Relaxed structures from a DFT study of Mg on Ga's site at the Ga core of the 90° Shockley partial in GaAs (F-43m)

They can include metastable forms and reference structures, such as a clean host or a free molecule. Learned potentials proposed many of the starting structures, and made any amorphous part.

The defect in the dipole's cell (As288Ga287Mg, charge +1), relaxed in r2SCAN:
576
Lattice="19.6274 -19.6999 0.0151 21.968 19.6999 -0.0305 0 0 16.0337" pbc="T T T"
As 10.98 -10.26 0.017
As 17.97 -10.249 0.007
Ga 20.29 -9.435 0.004
As 20.32 -6.974 0.01
As 27.198 -6.984 0.005
Ga 22.637 -6.151 0.006
Ga 29.501 -6.194 0.024
Ga 8.598 -6.143 0.014
Ga 15.695 -6.138 0.001
As 8.514 -3.687 0.011
As 22.756 -3.691 0.007
As 29.558 -3.737 0.016
Ga 18.177 -2.865 0.004
Ga 25.076 -2.861 -0.002
As 18.5 -0.418 -0.001
Ga 7.888 0.433 0.029
As 35.453 2.827 -0.003
As 21.135 2.873 0.003
As 14.376 3.019 0.025
Ga 23.469 3.709 -0.003
Ga 9.87 3.81 -0.002
Ga 16.658 3.769 0.024
As 30.602 6.1 0.029
As 16.719 6.201 0.02
As 23.58 6.163 0.001
Ga 12.142 7.009 0.004
Ga 19.014 7.003 0.008
Ga 25.911 6.974 0.002
Ga 32.94 6.951 -0.005
As 12.135 9.433 0
As 19.029 9.448 0.007
As 25.946 9.435 -0.004
Ga 14.433 10.22 0.036
Ga 21.326 10.272 -0.005
Ga 28.272 10.253 0.007
As 21.287 12.727 -0.012
As 28.246 12.717 -0.012
Ga 16.69 13.472 -0.008
Ga 23.591 13.55 -0.018
Ga 18.853 16.803 -0.027
Ga 30.587 3.616 0.084
As 14.405 12.656 0.073
Ga 31.869 -3.011 0.216
Ga 13.879 0.644 0.326
As 32.429 -0.622 0.722
Ga 11.68 0.63 1.453
As 34.725 -0.612 1.734
As 12.257 -3.596 1.886
Ga 24.312 0.428 1.936
Ga 39.295 0.434 1.944
As 21.991 19.28 1.935
As 16.995 -16.814 1.998
Ga 19.303 -15.985 1.996
As 19.177 -13.532 2.003
As 26.046 -13.496 1.985
Ga 14.476 -12.746 2.011
Ga 21.483 -12.716 1.998
As 14.467 -10.263 2.008
As 21.44 -10.26 2.005
As 28.303 -10.241 1.998
Ga 30.613 -9.493 2.013
Ga 9.818 -9.406 2.027
Ga 16.801 -9.432 2.013
Ga 23.74 -9.432 2.005
As 30.603 -7.069 2.015
As 16.834 -6.96 2.02
As 23.764 -6.979 2.009
As 9.831 -6.916 2.013
Ga 19.172 -6.15 2.015
Ga 26.068 -6.169 2.006
Ga 12.181 -6.078 1.957
As 5.03 -3.672 2.013
As 19.293 -3.688 2.022
As 26.158 -3.713 2.004
Ga 35.104 -3.031 2.006
Ga 21.633 -2.856 2.007
Ga 28.463 -2.929 2.016
Ga 7.352 -2.803 2.046
Ga 14.691 -2.813 1.995
As 28.782 -0.473 1.952
As 21.952 -0.407 1.988
Ga 4.657 0.422 2.027
Ga 17.506 0.419 2.047
As 4.246 2.87 1.985
As 17.725 2.875 2.022
As 24.631 2.873 1.991
As 10.985 2.952 1.952
Ga 34.161 3.571 2.003
Ga 20.027 3.706 2.015
Ga 27.006 3.668 1.999
Ga 6.491 3.767 1.956
Ga 13.225 3.847 1.999
As 27.087 6.137 2
As 34.105 6.07 1.99
As 20.133 6.159 2.011
As 13.278 6.26 2.02
Ga 29.436 6.937 2.039
Ga 8.697 7.033 1.964
Ga 15.584 7.001 2.024
Ga 22.44 6.991 2.007
As 15.586 9.433 2.034
As 22.474 9.448 2.002
As 29.462 9.424 2.011
Ga 17.876 10.251 2.012
Ga 24.789 10.272 1.999
As 17.835 12.697 2.007
As 24.763 12.733 1.99
Ga 20.121 13.531 1.993
Ga 27.081 13.566 1.994
As 20.011 15.984 1.976
Ga 22.292 16.822 1.966
Ga 32.889 -6.293 2.12
As 15.219 -0.401 2.082
As 31.71 2.77 2.137
As 32.852 -3.864 2.241
As 7.045 -0.343 2.161
Ga 31.029 0.398 2.453
As 11.796 -0.384 3.709
Ga 11.182 -2.773 3.93
As 38.088 -0.425 3.89
Ga 27.633 0.406 3.906
Ga 35.702 0.418 3.868
As 20.443 -16.823 4.004
Ga 22.733 -15.993 4.006
As 15.681 -13.54 4.011
As 22.619 -13.543 4.007
Ga 18.005 -12.716 4.008
Ga 24.906 -12.715 4.004
As 10.984 -10.275 4.022
As 17.97 -10.255 4.013
As 24.862 -10.27 4.009
Ga 27.153 -9.466 4.005
Ga 13.306 -9.399 4.009
Ga 20.29 -9.439 4.011
As 20.32 -6.979 4.016
As 27.153 -7.035 4.012
As 13.326 -6.91 3.996
Ga 29.462 -6.326 4.017
Ga 22.634 -6.152 4.012
Ga 15.679 -6.113 4.028
Ga 8.672 -6.019 4.018
As 29.454 -3.913 4.005
As 36.237 -3.762 4.028
As 22.747 -3.695 4.012
As 15.776 -3.644 4.046
As 8.699 -3.509 4.014
Ga 3.783 -2.881 4.002
Ga 25.063 -2.874 4.005
Ga 18.158 -2.849 4.031
As 3.437 -0.426 3.97
As 25.329 -0.42 3.981
Ga 1.124 0.421 3.964
Ga 20.867 0.424 4.034
As 28.144 2.827 4.027
As 14.296 2.877 3.976
As 21.155 2.874 4.014
As 35.425 2.859 3.989
As 7.577 3.012 3.98
Ga 16.59 3.695 4.017
Ga 23.487 3.705 4.002
Ga 37.765 3.702 3.968
Ga 9.85 3.832 3.956
As 16.686 6.147 4.023
As 23.597 6.165 4.004
As 9.847 6.257 3.957
Ga 32.943 6.934 4.004
Ga 12.137 7.036 4.018
Ga 18.986 6.968 4.013
Ga 25.927 6.986 4.002
As 19.013 9.419 4.011
As 12.129 9.459 4.018
As 25.969 9.455 3.999
Ga 14.44 10.206 4.045
Ga 21.31 10.253 4.006
Ga 28.301 10.294 4.006
As 21.271 12.708 3.997
As 28.305 12.778 3.992
Ga 16.689 13.489 4.019
Ga 23.572 13.532 3.99
As 23.455 15.985 3.974
Ga 18.853 16.822 3.971
As 18.518 -0.405 4.093
Ga 14.084 0.404 4.08
Ga 30.57 3.608 4.132
As 30.597 6.092 4.07
As 14.422 12.633 4.082
Ga 31.664 -3.039 4.245
Ga 8.084 0.624 4.224
As 31.147 -0.635 4.773
Ga 10.299 0.614 5.322
As 28.843 -0.62 5.764
As 34.784 -0.476 5.919
Ga 39.248 0.421 5.911
As 10.944 2.931 5.917
As 21.967 19.283 5.933
As 16.967 -16.823 6.008
Ga 19.28 -15.994 6.011
As 19.164 -13.539 6.016
As 26.042 -13.499 6.02
Ga 14.513 -12.702 6.018
Ga 21.472 -12.723 6.016
As 21.43 -10.266 6.019
As 14.484 -10.232 6.013
As 28.305 -10.245 6.009
Ga 30.606 -9.47 6.036
Ga 9.818 -9.41 6.022
Ga 16.816 -9.422 6.019
Ga 23.731 -9.441 6.014
As 16.847 -6.959 6.022
As 23.75 -6.991 6.019
As 30.601 -7.043 6.043
As 9.828 -6.922 6.016
Ga 19.182 -6.15 6.023
Ga 26.054 -6.2 6.019
Ga 12.169 -6.064 6.015
As 26.12 -3.753 6.018
As 4.992 -3.709 5.998
As 19.303 -3.692 6.028
As 12.223 -3.575 6.021
Ga 28.419 -3.024 5.99
Ga 21.641 -2.862 6.022
Ga 35.08 -2.94 6.016
Ga 7.296 -2.824 5.98
As 6.733 -0.414 5.963
As 21.962 -0.414 6.04
Ga 4.457 0.411 6.006
Ga 24.288 0.438 6.01
As 4.232 2.875 5.996
As 17.698 2.869 6.026
As 24.614 2.881 6.017
Ga 13.23 3.728 5.978
Ga 20.016 3.692 6.015
Ga 26.973 3.696 6.005
Ga 34.242 3.688 6.033
Ga 6.491 3.761 6.008
As 20.124 6.149 6.016
As 34.16 6.149 6.007
As 13.259 6.173 6
As 27.075 6.156 6.014
Ga 8.699 7.022 5.971
Ga 15.556 6.969 6.025
Ga 22.436 6.977 6.008
Ga 29.42 6.965 6.046
As 15.574 9.408 6.044
As 22.468 9.434 6.007
As 29.456 9.44 6.017
Ga 17.869 10.226 6.014
Ga 24.783 10.253 6.002
As 17.837 12.67 6.01
As 24.747 12.711 5.992
Ga 20.115 13.53 5.998
Ga 27.062 13.537 5.988
As 20.001 15.987 5.981
Ga 22.282 16.823 5.975
Ga 32.897 -6.283 6.096
Ga 14.631 -2.789 6.072
Ga 17.329 0.425 6.094
As 31.912 2.825 6.149
As 32.866 -3.85 6.173
As 14.94 -0.339 6.225
Ga 32.555 0.444 6.455
As 10.146 -0.399 7.611
Ga 10.799 -2.78 7.915
As 25.495 -0.42 7.947
Ga 7.837 0.371 7.949
Ga 27.891 0.419 7.902
Ga 35.937 0.391 7.877
Ga 9.844 3.792 7.906
As 20.442 -16.826 8.015
Ga 22.737 -15.998 8.021
As 15.685 -13.532 8.025
As 22.628 -13.541 8.019
Ga 18.007 -12.71 8.026
Ga 24.909 -12.68 8.017
As 10.981 -10.26 8.033
As 17.97 -10.249 8.027
As 24.878 -10.236 8.019
Ga 13.309 -9.412 8.022
Ga 20.29 -9.435 8.026
Ga 27.18 -9.434 8.016
As 20.32 -6.975 8.03
As 27.199 -6.987 8.024
As 13.341 -6.931 8.009
Ga 22.637 -6.151 8.026
Ga 29.501 -6.194 8.04
Ga 8.591 -6.143 8.013
Ga 15.692 -6.136 8.032
As 36.228 -3.79 8.003
As 8.5 -3.691 7.991
As 15.805 -3.676 8.041
As 22.756 -3.691 8.027
As 29.559 -3.738 8.032
Ga 3.794 -2.88 8.01
Ga 18.17 -2.867 8.038
Ga 25.076 -2.862 8.018
As 3.42 -0.428 8.035
As 38.235 -0.434 7.956
Ga 1.092 0.413 8.003
Ga 20.822 0.423 8.029
As 35.452 2.826 8.016
As 7.621 2.863 7.975
As 21.131 2.869 8.027
As 28.184 2.856 7.985
As 14.356 3.008 8.018
Ga 23.466 3.706 8.019
Ga 37.765 3.71 7.999
Ga 16.643 3.757 8.026
As 30.603 6.101 8.045
As 9.834 6.22 7.965
As 16.709 6.19 8.029
As 23.578 6.159 8.019
Ga 12.132 6.995 7.993
Ga 19.004 6.993 8.02
Ga 25.909 6.97 8.019
Ga 32.941 6.951 8.012
As 12.131 9.423 8.008
As 19.021 9.438 8.022
As 25.943 9.429 8.012
Ga 14.429 10.214 8.047
Ga 28.27 10.248 8.021
Ga 21.318 10.262 8.01
As 21.275 12.716 8.003
As 28.24 12.71 8
Ga 16.688 13.469 8.008
Ga 23.576 13.536 7.996
As 23.461 15.99 7.98
Ga 18.851 16.801 7.991
As 18.485 -0.419 8.065
Ga 30.588 3.616 8.101
As 14.403 12.652 8.088
Ga 31.871 -3.011 8.233
Ga 13.89 0.627 8.29
As 32.432 -0.623 8.739
Ga 11.594 0.707 9.203
As 34.727 -0.614 9.753
As 12.186 -3.531 9.913
As 10.974 2.993 9.898
As 16.993 -16.816 10.022
Ga 19.3 -15.988 10.024
As 19.177 -13.535 10.025
As 26.052 -13.515 10.001
Ga 14.474 -12.747 10.03
Ga 21.483 -12.718 10.024
As 14.466 -10.263 10.027
As 21.441 -10.262 10.025
As 28.309 -10.259 10.016
Ga 30.614 -9.498 10.023
Ga 9.815 -9.403 10.039
Ga 16.801 -9.434 10.034
Ga 23.741 -9.433 10.026
As 30.604 -7.073 10.029
As 16.835 -6.963 10.044
As 23.767 -6.98 10.027
As 9.818 -6.912 10.021
Ga 19.173 -6.154 10.037
Ga 26.07 -6.172 10.025
Ga 12.155 -6.036 9.979
As 4.989 -3.715 10.02
As 19.295 -3.692 10.047
As 26.162 -3.716 10.021
Ga 35.106 -3.032 10.024
Ga 21.634 -2.859 10.029
Ga 28.466 -2.93 10.033
Ga 7.293 -2.847 9.992
Ga 14.633 -2.822 10.026
As 28.786 -0.474 9.967
As 6.942 -0.428 10.012
As 21.955 -0.41 10.017
Ga 4.613 0.403 10.011
Ga 24.315 0.427 9.958
Ga 39.287 0.431 9.981
As 4.27 2.864 9.998
As 17.697 2.872 10.038
As 24.631 2.872 10.011
Ga 34.161 3.571 10.021
Ga 6.536 3.741 9.985
Ga 20.01 3.698 10.033
Ga 27.007 3.668 10.017
Ga 13.218 3.866 9.979
As 27.086 6.135 10.017
As 34.104 6.071 10.008
As 20.12 6.152 10.026
As 13.275 6.273 10.02
Ga 8.704 7.009 9.976
Ga 15.583 7.003 10.032
Ga 22.43 6.981 10.023
As 15.584 9.434 10.047
As 22.463 9.437 10.018
As 29.46 9.422 10.026
Ga 17.875 10.249 10.027
Ga 24.777 10.256 10.014
As 17.833 12.695 10.024
As 24.744 12.712 10.004
Ga 20.118 13.528 10.011
Ga 27.059 13.534 10.005
As 20.008 15.98 9.995
Ga 22.289 16.817 9.988
As 21.979 19.276 9.99
Ga 32.889 -6.296 10.135
As 15.093 -0.396 10.141
Ga 17.426 0.422 10.097
Ga 29.436 6.937 10.055
As 31.71 2.771 10.154
As 32.852 -3.866 10.258
Ga 31.032 0.398 10.469
As 11.333 -0.299 11.715
As 38.084 -0.427 11.922
Ga 27.64 0.406 11.922
Ga 35.699 0.417 11.891
Mg 8.354 0.466 11.926
Ga 9.854 3.817 11.925
As 20.462 -16.826 12.023
Ga 22.759 -16.006 12.02
As 22.631 -13.552 12.024
As 15.681 -13.543 12.027
Ga 18.005 -12.719 12.026
Ga 24.918 -12.723 12.018
As 10.979 -10.27 12.038
As 17.972 -10.259 12.03
As 24.868 -10.276 12.026
Ga 27.16 -9.475 12.021
Ga 13.3 -9.393 12.02
Ga 20.292 -9.443 12.029
As 20.325 -6.984 12.033
As 27.156 -7.043 12.028
As 13.315 -6.9 12.002
Ga 29.464 -6.33 12.033
Ga 22.638 -6.154 12.029
Ga 15.672 -6.113 12.046
Ga 8.647 -6.046 12.027
As 29.456 -3.916 12.021
As 36.239 -3.761 12.047
As 22.754 -3.699 12.027
As 8.615 -3.55 12.013
Ga 3.793 -2.885 12.022
Ga 18.145 -2.852 12.046
Ga 25.069 -2.875 12.021
Ga 11.043 -2.772 11.968
As 3.489 -0.427 12.013
As 25.339 -0.422 11.996
Ga 1.161 0.419 12.002
Ga 20.848 0.423 12.05
As 28.147 2.827 12.043
As 7.637 2.934 11.984
As 14.25 2.923 11.993
As 21.145 2.871 12.03
As 35.423 2.858 12.008
Ga 16.579 3.697 12.035
Ga 23.481 3.701 12.018
Ga 37.763 3.699 11.988
As 9.87 6.244 11.979
As 16.675 6.151 12.039
As 23.59 6.161 12.021
Ga 32.941 6.938 12.021
Ga 12.149 7.046 12.026
Ga 18.981 6.967 12.03
Ga 25.922 6.98 12.019
As 19.01 9.418 12.027
As 25.961 9.446 12.015
As 12.133 9.466 12.033
Ga 21.309 10.252 12.023
Ga 28.292 10.28 12.022
As 21.272 12.707 12.015
As 28.287 12.758 12.006
Ga 16.691 13.49 12.036
Ga 23.574 13.53 12.008
As 23.462 15.985 11.994
Ga 18.855 16.822 11.992
As 15.759 -3.642 12.061
As 18.485 -0.406 12.113
Ga 13.909 0.479 12.092
Ga 30.57 3.609 12.149
As 30.596 6.093 12.087
Ga 14.444 10.209 12.06
As 14.424 12.635 12.099
Ga 31.665 -3.04 12.261
As 31.148 -0.637 12.789
As 28.845 -0.621 13.781
As 34.777 -0.478 13.937
Ga 39.263 0.423 13.933
Ga 10.939 0.668 13.903
As 16.974 -16.822 14.024
Ga 19.29 -15.997 14.023
As 19.169 -13.542 14.032
As 26.06 -13.509 14.03
Ga 14.511 -12.704 14.031
Ga 21.478 -12.727 14.028
As 21.433 -10.27 14.034
As 28.313 -10.252 14.026
As 14.484 -10.235 14.021
Ga 9.814 -9.41 14.042
Ga 16.815 -9.425 14.032
Ga 23.733 -9.444 14.027
As 16.849 -6.964 14.031
As 23.753 -6.994 14.034
As 9.816 -6.92 14.034
Ga 19.184 -6.153 14.035
Ga 26.056 -6.201 14.033
Ga 12.158 -6.071 14.023
As 26.122 -3.755 14.033
As 5.009 -3.702 14.022
As 19.307 -3.697 14.034
As 12.197 -3.576 14.012
Ga 28.421 -3.025 14.006
Ga 21.644 -2.864 14.032
Ga 35.079 -2.94 14.033
Ga 7.314 -2.822 14.038
As 7.002 -0.387 13.989
As 21.971 -0.417 14.04
Ga 4.656 0.406 13.989
Ga 24.294 0.439 14.018
As 4.285 2.865 14.002
As 17.683 2.872 14.043
As 24.615 2.882 14.03
As 10.976 3.059 13.982
Ga 6.547 3.749 13.988
Ga 20.009 3.692 14.03
Ga 26.973 3.696 14.02
Ga 13.293 3.805 14.036
As 13.273 6.229 14.029
As 20.12 6.151 14.033
As 27.074 6.155 14.031
As 34.157 6.15 14.023
Ga 8.712 7.012 13.991
Ga 15.578 6.992 14.05
Ga 22.434 6.978 14.025
As 22.469 9.436 14.024
As 29.453 9.439 14.035
Ga 17.878 10.236 14.033
Ga 24.784 10.256 14.02
As 17.844 12.678 14.028
As 24.754 12.716 14.011
Ga 20.122 13.536 14.017
Ga 27.071 13.542 14.007
As 20.012 15.992 14.001
Ga 22.296 16.827 13.996
As 21.992 19.286 13.961
Ga 30.611 -9.47 14.055
As 30.602 -7.044 14.061
Ga 32.898 -6.283 14.113
Ga 14.604 -2.782 14.076
Ga 17.272 0.434 14.094
Ga 34.239 3.689 14.05
Ga 29.419 6.964 14.064
As 15.583 9.426 14.064
As 32.866 -3.851 14.191
As 14.834 -0.316 14.22
As 31.911 2.825 14.167
Ga 32.551 0.444 14.473
As 10.21 -0.454 15.895
Ga 27.891 0.419 15.917
Ga 35.934 0.392 15.89
As 20.459 -16.825 16.023
Ga 22.754 -16.004 16.014
As 15.685 -13.531 16.038
As 22.636 -13.544 16.029
Ga 18.007 -12.71 16.038
Ga 24.914 -12.681 16.021
As 24.881 -10.236 16.031
Ga 13.312 -9.422 16.03
Ga 27.181 -9.43 16.027
As 13.348 -6.946 16.008
As 36.229 -3.788 16.02
As 15.813 -3.676 16.028
Ga 3.825 -2.861 16.031
Ga 10.845 -2.867 15.968
As 3.54 -0.402 16.022
As 25.494 -0.42 15.96
As 38.231 -0.434 15.966
Ga 1.169 0.419 16.005
Ga 20.832 0.426 16.018
As 7.639 2.901 16.009
As 28.183 2.856 16.001
Ga 37.766 3.712 16.012
As 9.845 6.235 16.002
As 23.486 16.006 16.002
